Relaxed structures from a DFT study of these cases:
- MoCl5 adsorbed on a full inhibitor layer of butylphosphonic acid (bound by BuPO3H2 → PC4H10O3* + ½ H2; 5.9 per nm²) on bare Mo(110)
- the reaction [C4H9O3P]H* + MoCl5 → [C4H9O3P]MoCl4* + HCl at a full inhibitor layer of butylphosphonic acid (bound by BuPO3H2 → PC4H10O3* + ½ H2; 5.9 per nm²) on bare Mo(110)
- the reaction MoCl5 → MoCl4* + Cl* at a full inhibitor layer of butylphosphonic acid (bound by BuPO3H2 → PC4H10O3* + ½ H2; 5.9 per nm²) on bare Mo(110)
- MoCl5 adsorbed on a full inhibitor layer of butylphosphonic acid (bound by BuPO3H2 → PC4H10O3* + ½ H2; 5.9 per nm²), less one molecule per cell, on bare Mo(110)
- the reaction MoCl5 → MoCl4* + Cl* at a full inhibitor layer of butylphosphonic acid (bound by BuPO3H2 → PC4H10O3* + ½ H2; 5.9 per nm²), less one molecule per cell, on bare Mo(110)
- the reaction [C4H9O3P]H* + MoCl5 → [C4H9O3P]MoCl4* + HCl at a full inhibitor layer of butylphosphonic acid (bound by BuPO3H2 → PC4H10O3* + ½ H2; 5.9 per nm²), less one molecule per cell, on bare Mo(110)

They can include metastable forms and reference structures, such as a clean host or a free molecule. Learned potentials proposed many of the starting structures, and made any amorphous part.

A slab (C32Cl5H80Mo89O24P8, net moment 1.9 μB), relaxed in r2SCAN+rVV10 with the first 44 atoms held:
238
Lattice="12.9631 0 0 -6.1003 11.8623 0 0 0 32.5" pbc="T T F"
Mo 6.482 0 6
Mo 9.15 0.539 6
Mo 11.819 1.078 6
Mo 1.525 1.618 6
Mo 4.194 2.157 6
Mo 6.863 2.696 6
Mo 9.532 3.235 6
Mo -0.762 3.774 6
Mo 1.906 4.314 6
Mo 4.575 4.853 6
Mo 7.244 5.392 6
Mo -3.05 5.931 6
Mo -0.381 6.47 6
Mo 2.288 7.01 6
Mo 4.957 7.549 6
Mo 7.625 8.088 6
Mo -2.669 8.627 6
Mo 0 9.166 6
Mo 2.669 9.706 6
Mo 5.338 10.245 6
Mo -4.957 10.784 6
Mo -2.288 11.323 6
Mo 0 0 8.223
Mo 2.669 0.539 8.223
Mo 5.338 1.078 8.223
Mo 8.007 1.618 8.223
Mo 10.676 2.157 8.223
Mo 0.381 2.696 8.223
Mo 3.05 3.235 8.223
Mo 5.719 3.774 8.223
Mo 8.388 4.314 8.223
Mo -1.906 4.853 8.223
Mo 0.763 5.392 8.223
Mo 3.431 5.931 8.223
Mo 6.1 6.47 8.223
Mo 8.769 7.01 8.223
Mo -1.525 7.549 8.223
Mo 1.144 8.088 8.223
Mo 3.813 8.627 8.223
Mo 6.482 9.166 8.223
Mo -3.813 9.706 8.223
Mo -1.144 10.245 8.223
Mo 1.525 10.784 8.223
Mo 4.194 11.323 8.223
Mo 4.196 2.157 10.448
Mo 4.577 4.859 10.423
Mo 7.247 5.367 10.446
Mo 2.286 7.003 10.434
Mo 7.63 8.095 10.425
Mo -2.666 8.62 10.43
Mo 5.348 10.251 10.446
Mo -4.953 10.799 10.448
Mo -2.282 11.332 10.437
Mo 6.495 0.008 10.489
Mo 9.16 0.529 10.496
Mo 11.814 1.088 10.464
Mo 1.521 1.615 10.453
Mo 6.876 2.683 10.492
Mo 9.518 3.222 10.491
Mo -0.763 3.768 10.456
Mo 1.894 4.318 10.457
Mo 9.916 5.914 10.467
Mo -0.392 6.469 10.456
Mo 4.951 7.548 10.453
Mo -0.002 9.158 10.47
Mo 2.667 9.72 10.466
Mo 5.683 3.842 12.517
Mo 8.788 6.994 12.483
Mo -1.151 10.258 12.524
Mo 2.734 0.593 12.584
Mo 0.427 2.666 12.634
Mo 3.024 3.292 12.552
Mo -1.91 4.878 12.586
Mo 0.747 5.428 12.631
Mo 3.461 5.911 12.594
Mo 6.034 6.495 12.557
Mo 1.137 8.087 12.564
Mo 3.801 8.608 12.593
Mo 6.559 9.125 12.555
Mo -3.87 9.707 12.607
Mo 4.272 11.296 12.63
Mo 5.267 1.077 12.696
Mo 8.049 1.581 12.693
Mo 10.722 2.188 12.687
Mo 8.362 4.312 12.74
Mo 1.479 10.762 12.747
Mo 6.869 11.806 12.651
Mo -1.586 7.552 12.754
O 8.479 5.831 14.392
O 6.413 7.812 14.36
O -1.385 9.041 14.387
O 7.774 2.884 14.522
O 1.11 9.198 14.525
O 7.961 0.04 14.571
O -2.003 6.135 14.56
O 3.332 4.989 14.679
O 5.615 1.474 14.823
O 0.586 2.495 14.806
O 0.869 5.479 14.819
O 3.996 8.39 14.797
O -3.938 9.94 14.757
O 4.282 11.335 14.789
O -5.886 11.627 14.824
O 2.544 0.593 14.881
H 1.975 1.41 14.95
O 11.007 2.394 14.854
O 5.671 4.02 14.875
H 4.703 4.227 15.046
P 6.443 2.669 15.274
P 9.631 6.221 15.347
P -0.2 9.335 15.327
P -4.523 11.219 15.343
P 5.394 8.269 15.423
H -3.657 8.449 15.383
H -0.305 11.554 15.354
H 2.991 7.572 15.477
H 5.381 10.417 15.489
H -0.221 4.773 15.598
P 2.19 5.506 15.591
P 3.024 11.735 15.57
H 9.894 1.838 15.734
P -0.677 2.672 15.66
O -0.378 10.766 15.94
O -3.579 7.636 15.954
O 5.812 9.655 15.989
O 2.475 6.945 16.095
O -0.715 4.132 16.203
O 9.33 1.228 16.313
H -0.508 7.279 16.368
H 9.524 4.164 16.479
H 2.418 9.649 16.494
H 5.098 6.211 16.55
C 9.65 5.199 16.813
C 5.489 7.192 16.837
C -0.239 8.269 16.755
H 12.052 0.668 16.887
H 1.821 3.555 16.884
C 2.799 10.581 16.913
H 3.868 2.102 17.024
C 6.716 2.64 17.037
H 6.563 7.063 17.011
C 2.172 4.565 17.104
H 0.788 8.18 17.114
C -4.241 11.192 17.109
C -0.638 1.691 17.156
H 7.609 3.245 17.204
H -2.293 5.258 17.193
H 3.833 10.37 17.213
H -3.188 10.887 17.165
H 6.999 1.615 17.288
H 3.225 4.473 17.386
H 1.851 0.368 17.452
H 0.411 1.673 17.468
H -2.195 8.778 17.549
H 5.254 4.122 17.599
H 5.145 0.172 17.691
H 7.644 5.371 17.651
H 7.927 9.276 17.714
C 5.563 3.121 17.922
C 8.682 5.562 17.945
H 3.752 7.944 17.878
C -1.164 8.695 17.903
H 0.966 11.168 17.91
C 4.365 2.177 18.001
H 10.445 2.35 18.014
H 0.36 5.362 17.976
C -5.09 10.325 18.03
H 6.823 10.614 17.954
C 4.805 7.748 18.089
H 8.755 6.634 18.158
C 2.018 11.015 18.153
C 11.481 2.206 18.325
C 1.398 5.189 18.268
H 5.263 8.71 18.34
H -0.867 9.681 18.27
H 8.504 0.107 18.528
C 4.739 0.784 18.494
H 1.831 6.168 18.502
H -1.108 3.182 18.644
H -1.34 6.689 18.65
H 3.647 2.621 18.696
H 1.867 8.978 18.813
H 3.873 0.267 18.906
H 5.96 3.249 18.934
H 8.902 3.702 19.02
C -1.091 7.683 19.042
H 11.171 0.246 19.148
H 4.465 5.846 19.059
H 1.1 3.293 19.24
C 9.02 4.775 19.211
C 2.151 9.95 19.238
H 5.483 0.836 19.291
C 4.916 6.819 19.289
H 10.085 4.922 19.43
H -0.055 7.615 19.39
C 11.519 1.229 19.495
C 1.45 4.299 19.503
H 5.972 6.617 19.493
H 3.208 9.853 19.506
C -4.627 10.469 19.473
H -3.576 10.175 19.556
H -0.405 1.09 19.817
H 2.487 4.18 19.83
H -4.656 11.525 19.756
H -3.051 8.012 19.907
C -2.002 8.008 20.214
H 7.472 8.6 20.169
H 0.266 10.355 20.241
H 7.134 4.921 20.294
H 9.618 1.783 20.387
H -0.428 4.94 20.397
C 8.189 5.168 20.422
H 3.176 7.515 20.382
C 7.487 9.661 20.439
H 6.452 10.015 20.434
C 4.253 7.402 20.529
C 1.324 10.228 20.479
H 8.27 6.239 20.625
H -1.773 8.985 20.647
C 10.67 1.69 20.67
C 0.63 4.841 20.662
H 4.661 8.388 20.765
H 11.003 2.664 21.035
H 0.99 5.826 20.97
H -1.895 7.266 21.008
H 1.643 11.143 20.979
H 1.402 9.413 21.2
Cl 2.686 1.521 21.278
Cl 6.858 1.855 21.322
H 8.525 4.635 21.312
H 4.404 6.755 21.391
H 10.726 0.988 21.502
Cl 4.589 4.135 21.489
H 0.706 4.181 21.527
H 7.863 9.742 21.459
Mo 4.746 1.852 22.237
Cl -1.205 11.394 22.636
Cl 4.673 2.435 24.387

A slab (C32H80Mo88O24P8), relaxed in r2SCAN+rVV10 with the first 44 atoms held:
232
Lattice="12.9631 0 0 -6.1003 11.8623 0 0 0 30" pbc="T T F"
Mo 6.482 0 6
Mo 9.15 0.539 6
Mo 11.819 1.078 6
Mo 1.525 1.618 6
Mo 4.194 2.157 6
Mo 6.863 2.696 6
Mo 9.532 3.235 6
Mo -0.762 3.774 6
Mo 1.906 4.314 6
Mo 4.575 4.853 6
Mo 7.244 5.392 6
Mo -3.05 5.931 6
Mo -0.381 6.47 6
Mo 2.288 7.01 6
Mo 4.957 7.549 6
Mo 7.625 8.088 6
Mo -2.669 8.627 6
Mo 0 9.166 6
Mo 2.669 9.706 6
Mo 5.338 10.245 6
Mo -4.957 10.784 6
Mo -2.288 11.323 6
Mo 0 0 8.223
Mo 2.669 0.539 8.223
Mo 5.338 1.078 8.223
Mo 8.007 1.618 8.223
Mo 10.676 2.157 8.223
Mo 0.381 2.696 8.223
Mo 3.05 3.235 8.223
Mo 5.719 3.774 8.223
Mo 8.388 4.314 8.223
Mo -1.906 4.853 8.223
Mo 0.763 5.392 8.223
Mo 3.431 5.931 8.223
Mo 6.1 6.47 8.223
Mo 8.769 7.01 8.223
Mo -1.525 7.549 8.223
Mo 1.144 8.088 8.223
Mo 3.813 8.627 8.223
Mo 6.482 9.166 8.223
Mo -3.813 9.706 8.223
Mo -1.144 10.245 8.223
Mo 1.525 10.784 8.223
Mo 4.194 11.323 8.223
Mo 4.194 2.156 10.446
Mo 4.578 4.86 10.423
Mo 7.248 5.368 10.443
Mo 2.287 7.004 10.438
Mo 7.629 8.096 10.425
Mo -2.665 8.62 10.433
Mo -2.283 11.331 10.441
Mo 6.491 0.003 10.485
Mo 9.158 0.529 10.494
Mo 11.815 1.085 10.468
Mo 1.519 1.614 10.453
Mo 6.877 2.682 10.488
Mo 9.525 3.223 10.487
Mo -0.761 3.769 10.458
Mo 1.894 4.318 10.455
Mo 9.918 5.916 10.467
Mo -0.389 6.473 10.46
Mo 4.95 7.549 10.453
Mo -0.001 9.16 10.474
Mo 2.666 9.72 10.469
Mo 5.346 10.253 10.45
Mo -4.954 10.796 10.451
Mo 3.029 3.282 12.544
Mo 5.688 3.838 12.514
Mo 8.785 6.995 12.481
Mo -1.151 10.256 12.532
Mo 2.729 0.587 12.581
Mo 0.424 2.666 12.63
Mo -1.906 4.878 12.584
Mo 0.75 5.429 12.627
Mo 3.458 5.909 12.592
Mo 6.036 6.495 12.554
Mo 1.139 8.096 12.572
Mo 3.802 8.61 12.592
Mo 6.555 9.125 12.557
Mo -3.867 9.706 12.608
Mo 4.262 11.295 12.635
Mo 5.274 1.076 12.692
Mo 8.029 1.603 12.651
Mo 10.722 2.187 12.679
Mo 8.362 4.317 12.73
Mo 6.87 11.803 12.654
Mo -1.582 7.555 12.756
Mo 1.484 10.776 12.756
O 8.469 5.831 14.41
O 6.415 7.821 14.385
O -1.391 9.042 14.419
O 7.796 2.839 14.563
O -1.998 6.136 14.598
O 1.113 9.179 14.578
O 3.338 4.965 14.704
O 1.847 11.836 14.657
O 0.583 2.486 14.832
O 3.981 8.372 14.836
O -3.923 9.934 14.789
O 4.295 11.306 14.821
O 2.541 0.602 14.9
H 1.949 1.408 14.929
O 5.597 1.445 14.852
O 10.989 2.393 14.887
O 5.691 3.999 14.922
O 0.861 5.466 14.859
O -5.89 11.612 14.872
H 4.71 4.18 15.034
P 6.451 2.63 15.268
P 9.624 6.222 15.346
P -0.204 9.329 15.347
P -4.511 11.218 15.344
P 5.387 8.26 15.432
H -3.668 8.442 15.41
H -0.318 11.538 15.413
H 3 7.547 15.514
H 5.387 10.399 15.532
H -0.214 4.757 15.632
P 2.194 5.482 15.595
P 3.037 11.689 15.6
P -0.684 2.661 15.664
H 9.898 1.796 15.764
O -3.594 7.629 15.986
O -0.393 10.75 16.004
O 2.493 6.907 16.141
O 5.79 9.631 16.052
O -0.704 4.113 16.247
O 9.356 1.179 16.362
H 9.499 4.151 16.446
H -0.502 7.256 16.362
H 5.111 6.172 16.499
H 2.447 9.603 16.552
C 9.638 5.177 16.805
C 5.496 7.143 16.824
C -0.24 8.241 16.768
H 12.034 0.645 16.869
H 1.833 3.505 16.861
C 6.726 2.576 17.041
H 6.571 7.016 16.986
C 2.839 10.534 16.962
H 3.997 1.847 17.064
C 2.19 4.509 17.104
H 0.788 8.151 17.124
C -4.206 11.2 17.12
C -0.645 1.659 17.157
H 7.622 3.174 17.215
H -2.303 5.215 17.18
H -3.152 10.895 17.172
H 7.004 1.548 17.277
H 3.87 10.324 17.269
H 3.25 4.413 17.359
H 1.877 0.376 17.462
H 0.404 1.622 17.466
H 5.23 4.029 17.545
H 7.639 5.317 17.65
H -2.199 8.72 17.559
H 7.957 9.284 17.701
C 5.574 3.06 17.92
C 8.674 5.52 17.942
H 3.765 7.868 17.896
C -1.17 8.634 17.917
H 6.854 10.617 17.948
H 0.997 11.134 17.902
H 10.454 2.365 17.991
H 0.383 5.238 18.018
C -5.059 10.329 18.03
H 5.339 0.13 18.146
C 4.402 2.089 18.054
C 4.812 7.636 18.1
H 8.732 6.591 18.163
C 2.045 11.007 18.176
C 11.472 2.165 18.324
C 1.433 5.11 18.286
H -0.881 9.615 18.308
H 5.288 8.568 18.421
H 8.515 0.122 18.503
H 1.83 6.108 18.499
H 3.605 2.593 18.606
H -1.347 6.614 18.615
H -1.087 3.114 18.69
C 4.777 0.807 18.788
H 5.974 3.256 18.922
H 4.423 5.678 18.896
H 8.953 3.652 18.974
C -1.101 7.596 19.033
H 1.824 9.028 18.99
H 11.052 0.194 19.058
H 3.888 0.269 19.123
C 9.029 4.722 19.195
C 4.889 6.614 19.226
H 1.225 3.22 19.295
C 2.151 10.018 19.331
H 10.086 4.898 19.428
H 5.94 6.378 19.42
H -0.067 7.519 19.386
C 11.427 1.145 19.456
C 1.526 4.247 19.54
C -4.616 10.435 19.484
H 3.205 9.904 19.611
H -3.57 10.125 19.57
H 5.384 1.025 19.672
H 12.446 0.947 19.809
H -4.649 11.486 19.796
H 2.57 4.189 19.869
H -3.067 7.909 19.89
H 7.462 8.55 20.09
C -2.022 7.887 20.207
H 9.515 1.719 20.301
H 7.134 4.783 20.255
H 3.157 7.289 20.342
H 0.274 10.516 20.295
H -0.39 4.824 20.374
C 8.181 5.049 20.414
C 7.474 9.597 20.407
H 6.44 9.954 20.389
C 4.219 7.088 20.507
C 1.335 10.437 20.545
C 10.553 1.593 20.62
C 0.66 4.775 20.676
H 8.22 6.115 20.652
H -1.793 8.855 20.662
H 4.675 8.013 20.87
H 1.659 11.414 20.914
H 10.893 2.552 21.02
H 0.965 5.785 20.965
H -1.927 7.125 20.984
H 8.53 4.5 21.292
H 4.299 6.342 21.301
H 10.566 0.866 21.435
H 7.822 9.63 21.441
H 1.434 9.721 21.363
H 0.726 4.139 21.56

A slab (C32H80Mo88O24P8), relaxed in r2SCAN+rVV10 with the first 44 atoms held:
232
Lattice="12.9631 0 0 -6.1003 11.8623 0 0 0 30" pbc="T T F"
Mo 6.482 0 6
Mo 9.15 0.539 6
Mo 11.819 1.078 6
Mo 1.525 1.618 6
Mo 4.194 2.157 6
Mo 6.863 2.696 6
Mo 9.532 3.235 6
Mo -0.762 3.774 6
Mo 1.906 4.314 6
Mo 4.575 4.853 6
Mo 7.244 5.392 6
Mo -3.05 5.931 6
Mo -0.381 6.47 6
Mo 2.288 7.01 6
Mo 4.957 7.549 6
Mo 7.625 8.088 6
Mo -2.669 8.627 6
Mo 0 9.166 6
Mo 2.669 9.706 6
Mo 5.338 10.245 6
Mo -4.957 10.784 6
Mo -2.288 11.323 6
Mo 0 0 8.223
Mo 2.669 0.539 8.223
Mo 5.338 1.078 8.223
Mo 8.007 1.618 8.223
Mo 10.676 2.157 8.223
Mo 0.381 2.696 8.223
Mo 3.05 3.235 8.223
Mo 5.719 3.774 8.223
Mo 8.388 4.314 8.223
Mo -1.906 4.853 8.223
Mo 0.763 5.392 8.223
Mo 3.431 5.931 8.223
Mo 6.1 6.47 8.223
Mo 8.769 7.01 8.223
Mo -1.525 7.549 8.223
Mo 1.144 8.088 8.223
Mo 3.813 8.627 8.223
Mo 6.482 9.166 8.223
Mo -3.813 9.706 8.223
Mo -1.144 10.245 8.223
Mo 1.525 10.784 8.223
Mo 4.194 11.323 8.223
Mo 6.5 0.005 10.435
Mo 4.572 4.854 10.447
Mo 7.231 5.38 10.441
Mo 7.619 8.078 10.43
Mo -2.676 8.61 10.427
Mo 0.016 9.164 10.446
Mo -2.286 11.343 10.421
Mo 9.159 0.533 10.509
Mo 11.821 1.085 10.484
Mo 1.52 1.626 10.46
Mo 4.204 2.175 10.452
Mo 6.875 2.697 10.453
Mo 9.543 3.233 10.457
Mo -0.751 3.779 10.48
Mo 1.898 4.314 10.476
Mo 9.911 5.917 10.46
Mo -0.385 6.46 10.458
Mo 2.288 6.999 10.46
Mo 4.938 7.541 10.468
Mo 2.674 9.719 10.475
Mo 5.34 10.239 10.455
Mo -4.968 10.782 10.462
Mo 8.789 7.047 12.539
Mo -1.115 10.255 12.452
Mo 2.727 0.504 12.556
Mo 5.287 1.075 12.601
Mo 8.058 1.576 12.59
Mo 3.07 3.183 12.603
Mo 5.789 3.806 12.637
Mo 8.353 4.286 12.638
Mo -1.922 4.932 12.625
Mo 3.438 5.898 12.647
Mo 6.045 6.489 12.58
Mo -1.58 7.61 12.606
Mo 1.147 8.122 12.572
Mo 3.797 8.642 12.627
Mo 6.541 9.114 12.588
Mo -3.899 9.72 12.552
Mo 6.83 11.831 12.645
Mo 10.688 2.222 12.684
Mo 0.428 2.691 12.678
Mo 0.731 5.439 12.686
Mo 1.448 10.774 12.744
Mo 4.252 11.319 12.683
O -1.517 9.019 14.302
O -3.473 11.026 14.328
O 7.784 0.261 14.471
O 6.347 7.77 14.55
O 0.966 9.263 14.618
O 8.472 4.462 14.711
O 5.1 1.19 14.781
O 5.871 3.659 14.769
O 0.799 5.687 14.839
O 4.118 11.561 14.845
O 0.455 2.63 14.89
O 10.907 2.592 14.879
O -2.195 5.611 14.894
O 3.338 5.607 14.856
O 3.95 8.527 14.87
O -5.897 11.476 14.943
O 3.463 3.107 14.998
H 3.477 4.14 14.989
O 8.751 7 14.986
H 7.762 7.186 15.009
P 4.953 2.601 15.331
P 9.313 5.536 15.345
P -0.401 9.36 15.309
P -4.454 11.44 15.438
H -0.715 11.594 15.383
P 8.931 0.159 15.503
H 1.575 1.719 15.511
H 2.687 7.934 15.65
P 5.291 8.308 15.55
H 6.124 10.366 15.618
H 9.673 2.146 15.672
P -0.808 2.786 15.74
P 2.051 5.89 15.657
H -1.228 4.885 15.808
O -0.66 10.766 15.946
O 2.072 0.979 15.987
O 9.046 1.561 16.206
O 2.132 7.344 16.245
O 5.837 9.607 16.22
O -0.862 4.184 16.442
H 5.381 6.168 16.525
H -0.394 7.286 16.467
H -4.451 9.335 16.537
H 2.348 9.943 16.474
C -0.689 8.303 16.733
H 1.814 3.843 16.816
H -1.784 8.302 16.801
C -4.134 10.344 16.821
H 11.878 0.719 16.872
C 5.163 7.162 16.933
H -3.039 10.329 16.88
C 2.396 10.957 16.872
H 6.329 2.305 17.134
C 5.256 2.542 17.101
C 2.134 4.843 17.119
C 9.069 5.196 17.093
C -0.739 1.708 17.182
H 9.313 4.13 17.171
H 7.978 5.245 17.214
H 4.112 7.15 17.227
H 1.385 11.226 17.186
H 4.304 0.624 17.345
H 0.323 1.604 17.42
H 3.203 4.774 17.355
H 5.162 3.561 17.488
H 4.396 10.897 17.693
C 4.461 1.532 17.93
H 7.079 7.423 17.934
H 0.998 8.604 18.024
C -0.077 8.778 18.05
C 3.371 11.043 18.048
H 3.466 1.935 18.141
H 0.31 5.354 18.129
H -2.114 5.918 18.058
H -0.224 9.858 18.147
H 7.15 10.7 18.137
H 10.398 2.182 18.238
C 9.766 5.965 18.2
H -3.474 7.025 18.166
C 6.008 7.477 18.165
C -4.721 10.777 18.163
H -4.481 11.831 18.336
C 11.477 2.217 18.417
C 1.377 5.299 18.357
H 9.421 0.182 18.487
H 5.818 8.508 18.478
H -1.232 3.266 18.591
H 1.702 6.304 18.648
H 3.125 9.001 18.672
H 6.124 0.681 18.991
H 5.994 5.513 19.049
C 3.053 10.003 19.116
C 5.167 1.162 19.233
H 1.338 3.317 19.18
H -0.537 7.022 19.206
H -4.408 8.897 19.161
C 5.673 6.528 19.312
C -0.685 8.101 19.27
H -1.767 8.258 19.262
C -4.169 9.955 19.32
H -3.075 10.027 19.312
H 4.582 6.479 19.421
H 2.011 10.121 19.426
H 11.662 0.344 19.464
C 1.598 4.33 19.513
H 9.727 4.323 19.576
H 8.292 5.314 19.613
C 9.385 5.363 19.552
C 11.821 1.408 19.662
H 6.077 3.082 19.704
H 4.567 0.407 19.753
H 2.667 4.304 19.757
H -0.072 1.517 19.876
H 5.004 9.978 20.064
C 5.414 2.344 20.163
C 3.952 10.089 20.34
H 4.475 2.848 20.409
H -0.282 4.661 20.523
H 7.37 7.107 20.538
C 6.294 6.956 20.635
C -0.107 8.614 20.581
H 9.936 1.71 20.689
C 0.787 4.686 20.748
H 0.964 8.402 20.651
H -0.233 9.697 20.669
H 7.172 10.34 20.71
C -4.701 10.406 20.672
C -3.036 6.108 20.763
H -1.946 6.089 20.79
H -3.34 7.159 20.756
H 3.845 11.053 20.841
C 11.007 1.836 20.875
H -4.43 11.447 20.869
H 5.862 7.898 20.977
H 5.877 2.026 21.098
H 11.176 2.889 21.111
H 1.026 5.693 21.101
H 3.714 9.307 21.065
H 6.133 6.209 21.415
H -0.595 8.15 21.441
H -4.302 9.797 21.486
H 0.969 3.99 21.569
H 9.562 5.663 21.691
H 11.264 1.251 21.76

A slab (C32Cl5H80Mo89O24P8, net moment 2.7 μB), relaxed in r2SCAN+rVV10 with the first 44 atoms held:
238
Lattice="12.9631 0 0 -6.1003 11.8623 0 0 0 32.5" pbc="T T F"
Mo 6.482 0 6
Mo 9.15 0.539 6
Mo 11.819 1.078 6
Mo 1.525 1.618 6
Mo 4.194 2.157 6
Mo 6.863 2.696 6
Mo 9.532 3.235 6
Mo -0.762 3.774 6
Mo 1.906 4.314 6
Mo 4.575 4.853 6
Mo 7.244 5.392 6
Mo -3.05 5.931 6
Mo -0.381 6.47 6
Mo 2.288 7.01 6
Mo 4.957 7.549 6
Mo 7.625 8.088 6
Mo -2.669 8.627 6
Mo 0 9.166 6
Mo 2.669 9.706 6
Mo 5.338 10.245 6
Mo -4.957 10.784 6
Mo -2.288 11.323 6
Mo 0 0 8.223
Mo 2.669 0.539 8.223
Mo 5.338 1.078 8.223
Mo 8.007 1.618 8.223
Mo 10.676 2.157 8.223
Mo 0.381 2.696 8.223
Mo 3.05 3.235 8.223
Mo 5.719 3.774 8.223
Mo 8.388 4.314 8.223
Mo -1.906 4.853 8.223
Mo 0.763 5.392 8.223
Mo 3.431 5.931 8.223
Mo 6.1 6.47 8.223
Mo 8.769 7.01 8.223
Mo -1.525 7.549 8.223
Mo 1.144 8.088 8.223
Mo 3.813 8.627 8.223
Mo 6.482 9.166 8.223
Mo -3.813 9.706 8.223
Mo -1.144 10.245 8.223
Mo 1.525 10.784 8.223
Mo 4.194 11.323 8.223
Mo 1.523 1.617 10.443
Mo 4.196 2.166 10.439
Mo 6.857 2.688 10.413
Mo 4.591 4.861 10.446
Mo 7.249 5.388 10.445
Mo 4.953 7.567 10.449
Mo 7.615 8.082 10.44
Mo -2.674 8.607 10.446
Mo -2.305 11.323 10.418
Mo 0.383 11.847 10.42
Mo 9.156 0.536 10.466
Mo 11.817 1.096 10.477
Mo 9.55 3.246 10.472
Mo -0.757 3.776 10.516
Mo 1.908 4.324 10.455
Mo -3.023 5.944 10.49
Mo -0.379 6.478 10.487
Mo 2.303 7.019 10.461
Mo 0.001 9.146 10.463
Mo 2.665 9.712 10.466
Mo 5.339 10.243 10.454
Mo -4.973 10.773 10.47
Mo 8.017 1.637 12.492
Mo 8.777 7.062 12.545
Mo -1.144 10.216 12.467
Mo 12.939 0.021 12.62
Mo 2.735 0.492 12.57
Mo 5.253 1.051 12.559
Mo 0.463 2.684 12.638
Mo 3.064 3.186 12.565
Mo 5.838 3.749 12.62
Mo 8.325 4.27 12.567
Mo 3.483 5.94 12.61
Mo 6.075 6.454 12.641
Mo 1.165 8.143 12.6
Mo -3.895 9.695 12.585
Mo 4.192 11.365 12.585
Mo -1.79 4.817 12.663
Mo 0.76 5.452 12.654
Mo 3.831 8.681 12.658
Mo 6.49 9.139 12.667
Mo 1.463 10.79 12.734
Mo 10.624 2.149 12.783
Mo -1.538 7.568 12.798
O 8.964 5.388 14.239
O 7.67 0.496 14.341
O -1.404 9.147 14.39
O -3.561 11.09 14.369
O 1.068 9.439 14.544
O 10.159 0.712 14.602
O 11.01 3.409 14.567
O 4.804 1.112 14.724
O 0.482 2.874 14.823
O 3.482 3.234 14.785
O 6.004 3.321 14.802
O 3.406 5.647 14.769
O 0.918 5.949 14.834
O -1.865 6.535 14.797
O 4.008 8.946 14.822
O 6.538 9.025 14.815
O -5.924 11.828 14.846
H 3.521 4.297 14.868
Cl 6.268 6.179 15.023
P 8.812 0.79 15.342
P 4.82 2.524 15.31
P 9.681 6.27 15.271
H 7.949 7.611 15.281
O 8.936 7.681 15.272
P -0.256 9.543 15.348
H -0.806 11.751 15.326
P -4.524 11.644 15.438
H 1.569 1.924 15.492
H 7.855 2.738 15.498
H 3.006 8.159 15.498
P -0.797 3.266 15.581
P 2.213 6.101 15.631
H -0.22 5.32 15.72
P 5.283 9.176 15.667
H 5.886 11.217 15.674
O 2.075 1.18 15.947
O 8.558 2.224 15.949
O -0.517 10.962 15.898
O 2.437 7.55 16.105
O -0.623 4.628 16.324
H 2.744 10.529 16.298
O 5.305 10.629 16.251
H 11.415 1.258 16.63
H -4.726 9.61 16.629
H -0.706 7.657 16.71
C 2.506 11.518 16.699
H 4.84 7.16 16.814
H 1.419 11.538 16.832
H 1.861 4.142 16.92
H 9.807 4.563 16.915
C 9.456 5.595 16.902
C -0.193 8.606 16.879
C -4.364 10.607 16.881
C -1.02 2.149 16.968
H 8.362 5.546 17.003
H 0.858 8.369 17.021
H -3.274 10.517 16.99
C 4.682 2.582 17.098
C 2.247 5.141 17.141
C 5.052 8.176 17.139
H 0.008 1.829 17.178
H 3.634 2.813 17.29
H 5.284 3.444 17.41
H 3.315 5.037 17.368
H 4.115 8.577 17.545
H 4.507 0.486 17.595
H 6.134 1.139 17.786
C 5.074 1.361 17.924
H -3.101 7.493 17.86
H 7.066 7.86 17.884
H 4.26 11.679 17.938
H -1.816 6.304 18.032
C -2.903 6.428 18.037
C 3.18 11.754 18.045
H 0.496 5.951 18.128
C -0.7 9.336 18.132
H -1.794 9.384 18.138
H -0.348 10.37 18.12
H 6.894 11.117 18.105
H 10.251 2.747 18.19
C -4.979 11.148 18.17
H 1.393 0.337 18.293
C 11.342 2.733 18.254
C 6.084 8.181 18.252
H 9.042 0.89 18.423
H -1.299 3.77 18.379
C 1.546 5.746 18.355
H 2.633 9.732 18.541
H 2.014 6.705 18.595
H 6.2 9.199 18.628
Cl 7.671 3.253 18.959
C 2.697 10.706 19.047
H 2.695 2.137 19.125
H 5.797 6.219 19.107
H -4.697 9.302 19.244
H 1.136 3.87 19.306
H 8.398 6.083 19.342
H 11.528 0.887 19.361
C 4.791 1.621 19.404
C 9.491 6.034 19.396
C 5.632 7.265 19.396
H 0.882 8.581 19.363
C -0.207 8.675 19.413
C -4.503 10.367 19.391
H 1.679 10.955 19.361
C 11.78 1.944 19.485
H 4.548 7.372 19.527
H -0.594 7.657 19.475
H -3.413 10.456 19.465
H -0.088 1.983 19.558
H 5.139 2.652 19.608
C 1.642 4.812 19.553
H 9.717 4.985 19.601
H 2.693 4.563 19.733
H 2.989 0.53 19.796
C 3.329 1.562 19.803
H 5.366 0.921 20.014
H 4.596 10.246 19.968
H -3.11 7.963 20.322
C 3.598 10.584 20.264
C -2.977 6.901 20.542
H 7.407 7.554 20.62
H 6.72 10.744 20.626
H 10.063 2.408 20.726
H -0.026 5.604 20.69
H -1.919 6.737 20.746
C 6.321 7.567 20.718
C -0.583 9.462 20.66
H -1.662 9.614 20.729
H -0.107 10.446 20.666
C -5.157 10.838 20.682
H 3.184 1.964 20.807
C 11.152 2.476 20.763
C 1.039 5.399 20.819
H 3.7 11.543 20.775
H 1.166 0.026 20.881
H -1.554 3.527 20.922
H 3.203 9.867 20.987
Mo 6.692 3.182 21.077
H 1.532 6.336 21.089
H 6.033 8.555 21.082
H 9.441 6.671 21.457
H 6.052 6.834 21.478
H -4.816 10.252 21.537
Cl 7.433 1.057 21.645
H 11.491 1.917 21.637
H -0.269 8.942 21.567
Cl 4.763 4.366 21.662
H 1.148 4.714 21.661
Cl 8.132 4.416 22.346
